Relaxed crystal structures

LiYSe2 (R-3m), relaxed in r2SCAN+rVV10:
{"group": "R-3m", "cell": {"a": 4.045, "c": 19.326}, "sites": [["Li", "3a", 0, 0, 0], ["Y", "3b", 0, 0, 0.5], ["Se", "6c", 0, 0, 0.2513]]}

YN (Fm-3m), relaxed in r2SCAN+rVV10:
{"group": "Fm-3m", "cell": {"a": 4.885}, "sites": [["Y", "4a", 0, 0, 0], ["N", "4b", 0.5, 0.5, 0.5]]}

YCuSe2 (P3m1), relaxed in r2SCAN+rVV10:
{"group": "P3m1", "cell": {"a": 4.061, "c": 6.371}, "sites": [["Y", "1a", 0, 0, 0], ["Se", "1b", "1/3", "2/3", 0.2388], ["Se", "1c", "2/3", "1/3", 0.7257], ["Cu", "1b", "1/3", "2/3", 0.617]]}

RbYBeS3 (Cmcm), relaxed in r2SCAN+rVV10:
{"group": "Cmcm", "cell": {"a": 3.873, "b": 14.442, "c": 10.385}, "sites": [["Rb", "4c", 0, 0.2623, 0.25], ["Y", "4a", 0, 0, 0], ["Be", "4c", 0, 0.5426, 0.25], ["S", "4c", 0, 0.9509, 0.25], ["S", "8f", 0, 0.3819, 0.5794]]}

Y2CS (R-3m), relaxed in r2SCAN:
{"group": "R-3m", "cell": {"a": 3.721, "c": 19.071}, "sites": [["S", "3a", 0, 0, 0], ["C", "3b", 0, 0, 0.5], ["Y", "6c", 0, 0, 0.237]]}

NaY2PS2 (P-3m1), relaxed in r2SCAN:
{"group": "P-3m1", "cell": {"a": 3.996, "c": 9.902}, "sites": [["P", "1a", 0, 0, 0], ["Na", "1b", 0, 0, 0.5], ["Y", "2d", "1/3", "2/3", 0.1684], ["S", "2d", "1/3", "2/3", 0.6811]]}

YAuS2 (R-3m), relaxed in r2SCAN:
{"group": "R-3m", "cell": {"a": 4.097, "c": 22.05}, "sites": [["Au", "3a", 0, 0, 0], ["Y", "3b", 0, 0, 0.5], ["S", "6c", 0, 0, 0.1036]]}

KYBeSe3 (Cmcm), relaxed in r2SCAN+rVV10:
{"group": "Cmcm", "cell": {"a": 4, "b": 14.313, "c": 10.785}, "sites": [["K", "4c", 0, 0.2585, 0.25], ["Y", "4a", 0, 0, 0], ["Be", "4c", 0, 0.5414, 0.25], ["Se", "4c", 0, 0.9425, 0.25], ["Se", "8f", 0, 0.3732, 0.5778]]}

CsYBeSe3 (Cmcm), relaxed in r2SCAN+rVV10:
{"group": "Cmcm", "cell": {"a": 4.026, "b": 15.79, "c": 10.792}, "sites": [["Cs", "4c", 0, 0.2632, 0.25], ["Y", "4a", 0, 0, 0], ["Be", "4c", 0, 0.542, 0.25], ["Se", "4c", 0, 0.9525, 0.25], ["Se", "8f", 0, 0.384, 0.5744]]}

CsYBeTe3 (Cmcm), relaxed in r2SCAN:
{"group": "Cmcm", "cell": {"a": 4.316, "b": 17.107, "c": 11.633}, "sites": [["Cs", "4c", 0, 0.26, 0.25], ["Y", "4a", 0, 0, 0], ["Be", "4c", 0, 0.5385, 0.25], ["Te", "4c", 0, 0.948, 0.25], ["Te", "8f", 0, 0.3828, 0.5725]]}

NaY(CN2)2 (R-3m), relaxed in r2SCAN:
{"group": "R-3m", "cell": {"a": 3.635, "c": 29.979}, "sites": [["Na", "3a", 0, 0, 0], ["Y", "3b", 0, 0, 0.5], ["N", "6c", 0, 0, 0.2047], ["C", "6c", 0, 0, 0.2477], ["N", "6c", 0, 0, 0.2871]]}
